Relaxed structures: C2/m As2Te3(201) on Fm-3m SrSe(100)

3 cells of As2Te3(201) on 8 of SrSe(100), with [010] along [010]; the film is strained by +3.6% and −3.0% in the plane and −1.2% along its normal. The learned potential PET-MAD placed the film on the substrate, for up to three pairs of terminations. DFT then relaxed up to 6 Å on each side of the interface, with the rest of the substrate held and the rest of the film rigid, and the same atoms of each slab alone.

The interface (48 As, 48 Se, 48 Sr and 72 Te atoms), relaxed in r2SCAN+rVV10:
216
Lattice="-8.8405 8.8405 0 -4.4203 -13.2608 0 0 0 53.76" pbc="T T F"
Se -4.42 -13.256 7.146
Se -8.84 -8.836 7.146
Se -4.42 -8.836 7.146
Se -8.84 -4.416 7.146
Se -4.42 -4.416 7.146
Se -8.84 0.004 7.146
Se -4.42 0.004 7.146
Se -8.84 4.424 7.146
Sr -6.629 -11.047 7.228
Sr -11.049 -6.627 7.228
Sr -6.629 -6.627 7.228
Sr -2.209 -6.627 7.228
Sr -11.049 -2.206 7.228
Sr -6.629 -2.206 7.228
Sr -2.209 -2.206 7.228
Sr -6.629 2.214 7.228
Se -6.63 -11.047 10.291
Sr -8.835 -8.836 10.265
Sr -4.415 -8.836 10.265
Se -11.05 -6.627 10.291
Se -6.63 -6.627 10.291
Se -2.21 -6.627 10.291
Sr -13.256 -4.415 10.265
Sr -8.835 -4.415 10.265
Sr -4.415 -4.415 10.265
Se -11.05 -2.206 10.291
Se -6.63 -2.206 10.291
Se -2.21 -2.206 10.291
Sr -8.835 0.005 10.265
Sr -4.415 0.005 10.265
Se -6.63 2.214 10.291
Sr -8.836 4.425 10.265
Se -4.42 -8.84 13.402
Sr -6.63 -6.63 13.402
Sr -2.21 -6.63 13.402
Se -8.841 -4.42 13.402
Se -4.42 -4.42 13.402
Sr -11.051 -2.21 13.402
Sr -6.63 -2.21 13.402
Sr -2.21 -2.21 13.402
Se -8.841 0 13.402
Se -4.42 0 13.402
Se 0 0 13.402
Sr -6.63 2.21 13.402
Sr -2.21 2.21 13.402
Se -8.841 4.42 13.402
Se -4.42 4.42 13.402
Sr -6.63 6.63 13.402
Sr -4.42 -8.84 16.527
Se -6.63 -6.63 16.527
Se -2.21 -6.63 16.527
Sr -8.841 -4.42 16.527
Sr -4.42 -4.42 16.527
Se -11.051 -2.21 16.527
Se -6.63 -2.21 16.527
Se -2.21 -2.21 16.527
Sr -8.841 0 16.527
Sr -4.42 0 16.527
Sr 0 0 16.527
Se -6.63 2.21 16.527
Se -2.21 2.21 16.527
Sr -8.841 4.42 16.527
Sr -4.42 4.42 16.527
Se -6.63 6.63 16.527
Sr -6.621 -11.058 19.633
Se -8.837 -8.839 19.612
Se -4.415 -8.836 19.624
Sr -11.056 -6.622 19.634
Sr -6.619 -6.62 19.622
Se -8.835 -4.417 19.627
Se -4.411 -4.412 19.645
Sr -11.045 -2.206 19.65
Se -13.257 -4.418 19.655
Sr -6.626 -2.203 19.678
Sr -2.204 -2.205 19.652
Se -8.835 0.004 19.663
Se -4.421 0.001 19.655
Sr -11.042 2.213 19.677
Sr -6.633 2.206 19.661
Se -8.838 4.419 19.654
Sr -4.427 4.409 22.639
Sr -4.399 -8.817 22.691
Se -6.583 -6.588 22.685
Sr -8.818 -4.405 22.698
Sr -4.406 -4.41 22.725
Se -11.026 -2.186 22.729
Se -2.224 -2.227 22.747
Se -2.224 2.199 22.717
Se -6.637 6.616 22.719
Sr -13.25 -4.409 22.763
Se -6.624 -2.202 22.846
Sr -8.835 0.004 22.77
Sr -4.426 -0.002 22.755
Se -11.039 2.216 22.844
Se -6.629 2.211 22.783
Sr -8.84 4.413 22.752
Te -4.868 -10.522 25.638
Te -10.607 -4.789 25.633
Te -7.898 -7.794 25.738
Te -1.347 -1.263 26.126
Te -4.336 1.659 26.13
Te -7.265 4.588 26.133
Te -2.381 -5.217 26.851
Te -5.307 -2.294 26.851
Te -8.262 0.667 26.851
As -6.262 -6.169 26.982
As -3.27 -9.104 27.117
As -9.204 -3.172 27.109
As -7.052 -9.877 27.432
As -9.976 -6.951 27.428
As -12.962 -4.024 27.546
As -3.344 -0.283 27.944
As -9.224 5.598 27.948
As -6.293 2.646 27.966
As -4.116 -4.025 28.633
As -7.072 -1.106 28.6
As -10.039 1.86 28.601
Te -5.193 -7.969 28.718
Te -8.069 -5.091 28.711
Te -11.04 -2.103 28.823
Te -1.598 1.371 29.272
Te -4.601 4.326 29.333
Te -7.57 7.342 29.279
Te -5.413 0.544 29.829
Te -8.375 3.507 29.828
Te -2.469 -2.391 29.856
Te -3.169 -6.023 31.143
Te -6.116 -3.076 31.143
Te -9.063 -0.129 31.143
Te -4.049 -9.821 31.785
Te -6.996 -6.874 31.785
Te -9.943 -3.927 31.785
As -1.524 -4.367 32.356
As -4.471 -1.42 32.356
As -7.418 1.527 32.356
Te -0.577 -0.427 32.529
Te -3.524 2.519 32.529
Te -6.471 5.466 32.529
As -5.27 -5.144 33.043
As -8.217 -2.197 33.043
As -11.164 0.75 33.043
As -5.976 -8.821 33.596
As -8.923 -5.875 33.596
As -11.87 -2.928 33.596
Te -3.28 -3.233 34.104
Te -6.227 -0.286 34.104
Te -9.174 2.661 34.104
As -2.353 0.711 34.273
As -5.3 3.658 34.273
As -8.246 6.605 34.273
Te -4.25 -7.103 34.857
Te -7.197 -4.156 34.857
Te -10.144 -1.209 34.857
Te -5.123 -10.907 35.503
Te -8.069 -7.96 35.503
Te -11.016 -5.013 35.503
Te -1.468 -1.374 36.758
Te -4.414 1.572 36.758
Te -7.361 4.519 36.758
Te -2.348 -5.172 37.4
Te -5.294 -2.225 37.4
Te -8.241 0.721 37.4
As -7.19 -10.033 37.97
As -10.136 -7.086 37.97
As -13.083 -4.139 37.97
Te -3.296 -9.04 38.144
Te -6.243 -6.093 38.144
Te -9.19 -3.146 38.144
As -3.569 -0.495 38.657
As -6.515 2.451 38.657
As -9.462 5.398 38.657
As -4.275 -4.173 39.21
As -7.221 -1.226 39.21
As -10.168 1.72 39.21
Te -1.579 1.415 39.718
Te -4.526 4.362 39.718
Te -7.473 7.309 39.718
As -5.072 -7.901 39.888
As -8.018 -4.954 39.888
As -10.965 -2.007 39.888
Te -2.549 -2.454 40.472
Te -5.496 0.493 40.472
Te -8.442 3.439 40.472
Te -3.421 -6.258 41.118
Te -6.368 -3.312 41.118
Te -9.315 -0.365 41.118
Te -4.117 -9.907 42.401
Te -7.064 -6.96 42.401
Te -10.011 -4.014 42.401
Te -0.527 -0.438 42.983
Te -3.474 2.509 42.983
Te -6.421 5.456 42.983
As -5.423 -5.315 43.623
Te -1.481 -4.347 43.615
As -8.37 -2.368 43.623
Te -4.428 -1.4 43.615
As -11.316 0.579 43.623
Te -7.375 1.547 43.615
As -6.213 -9.052 44.285
As -9.16 -6.105 44.285
As -12.107 -3.158 44.285
As -2.495 0.556 44.831
As -5.442 3.502 44.831
As -8.389 6.449 44.831
As -3.26 -3.181 45.301
As -6.207 -0.234 45.301
As -9.154 2.713 45.301
Te -4.191 -7.021 45.373
Te -7.138 -4.074 45.373
Te -10.085 -1.128 45.373
Te -5.206 -10.996 46.119
Te -8.153 -8.049 46.119
Te -11.1 -5.103 46.119
Te -1.689 -1.602 46.645
Te -4.636 1.345 46.645
Te -7.583 4.292 46.645

The strained slab of C2/m As2Te3(201) alone (48 As and 72 Te atoms), relaxed in r2SCAN+rVV10:
120
Lattice="-8.8405 8.8405 0 -4.4203 -13.2608 0 0 0 34.56" pbc="T T F"
Te -4.829 -10.64 6.696
Te -7.775 -7.694 6.696
Te -10.722 -4.747 6.696
Te -1.394 -1.322 7.267
Te -4.341 1.625 7.267
Te -7.288 4.572 7.266
As -3.312 -9.121 8.128
As -6.258 -6.174 8.128
Te -2.38 -5.249 8.104
As -9.205 -3.227 8.128
Te -5.327 -2.303 8.105
Te -8.274 0.644 8.105
As -7.032 -9.895 8.481
As -9.979 -6.948 8.48
As -12.926 -4.001 8.48
As -3.328 -0.293 9.088
As -6.276 2.655 9.088
As -9.222 5.601 9.088
Te -5.171 -8.03 9.818
Te -8.118 -5.083 9.818
Te -11.065 -2.136 9.818
As -4.109 -4.027 9.861
As -7.057 -1.08 9.861
As -10.004 1.867 9.862
Te -1.593 1.439 10.338
Te -4.54 4.386 10.338
Te -7.486 7.333 10.338
Te -2.428 -2.36 11.025
Te -5.375 0.587 11.025
Te -8.322 3.534 11.025
Te -3.159 -6.024 12.293
Te -6.106 -3.078 12.293
Te -9.053 -0.131 12.293
Te -4.039 -9.822 12.934
Te -6.986 -6.875 12.934
Te -9.933 -3.929 12.934
As -1.514 -4.369 13.505
As -4.461 -1.422 13.505
As -7.408 1.525 13.505
Te -0.567 -0.429 13.679
Te -3.514 2.518 13.679
Te -6.461 5.464 13.679
As -5.26 -5.145 14.192
As -8.207 -2.199 14.192
As -11.154 0.748 14.192
As -5.966 -8.823 14.745
As -8.913 -5.876 14.745
As -11.86 -2.93 14.745
Te -3.27 -3.235 15.253
Te -6.217 -0.288 15.253
Te -9.164 2.659 15.253
As -2.343 0.71 15.423
As -5.29 3.656 15.423
As -8.236 6.603 15.423
Te -4.24 -7.104 16.006
Te -7.187 -4.157 16.006
Te -10.134 -1.211 16.006
Te -5.113 -10.909 16.653
Te -8.06 -7.962 16.653
Te -11.007 -5.015 16.653
Te -1.458 -1.376 17.907
Te -4.405 1.571 17.907
Te -7.351 4.517 17.907
Te -2.338 -5.174 18.549
Te -5.285 -2.227 18.549
Te -8.231 0.72 18.549
As -7.18 -10.034 19.12
As -10.127 -7.088 19.12
As -13.074 -4.141 19.12
Te -3.286 -9.042 19.293
Te -6.233 -6.095 19.293
Te -9.18 -3.148 19.293
As -3.559 -0.497 19.807
As -6.506 2.45 19.807
As -9.452 5.396 19.807
As -4.265 -4.175 20.36
As -7.212 -1.228 20.36
As -10.158 1.719 20.36
Te -1.569 1.414 20.868
Te -4.516 4.36 20.868
Te -7.463 7.307 20.868
As -5.062 -7.903 21.038
As -8.008 -4.956 21.038
As -10.955 -2.009 21.038
Te -2.539 -2.456 21.621
Te -5.486 0.491 21.621
Te -8.433 3.438 21.621
Te -3.411 -6.26 22.267
Te -6.358 -3.313 22.267
Te -9.305 -0.367 22.267
Te -4.108 -9.909 23.55
Te -7.054 -6.962 23.55
Te -10.001 -4.015 23.55
Te -0.517 -0.439 24.133
Te -3.464 2.507 24.133
Te -6.411 5.454 24.133
As -5.413 -5.316 24.772
Te -1.471 -4.349 24.764
As -8.36 -2.369 24.772
Te -4.418 -1.402 24.764
As -11.306 0.577 24.772
Te -7.365 1.545 24.764
As -6.203 -9.054 25.435
As -9.15 -6.107 25.435
As -12.097 -3.16 25.435
As -2.485 0.554 25.98
As -5.432 3.501 25.98
As -8.379 6.447 25.98
Te -4.181 -7.023 26.522
Te -7.128 -4.076 26.522
As -3.251 -3.183 26.45
Te -10.075 -1.129 26.522
As -6.197 -0.236 26.45
As -9.144 2.711 26.45
Te -5.196 -10.998 27.268
Te -8.143 -8.051 27.268
Te -11.09 -5.104 27.268
Te -1.68 -1.604 27.795
Te -4.627 1.343 27.795
Te -7.573 4.29 27.795
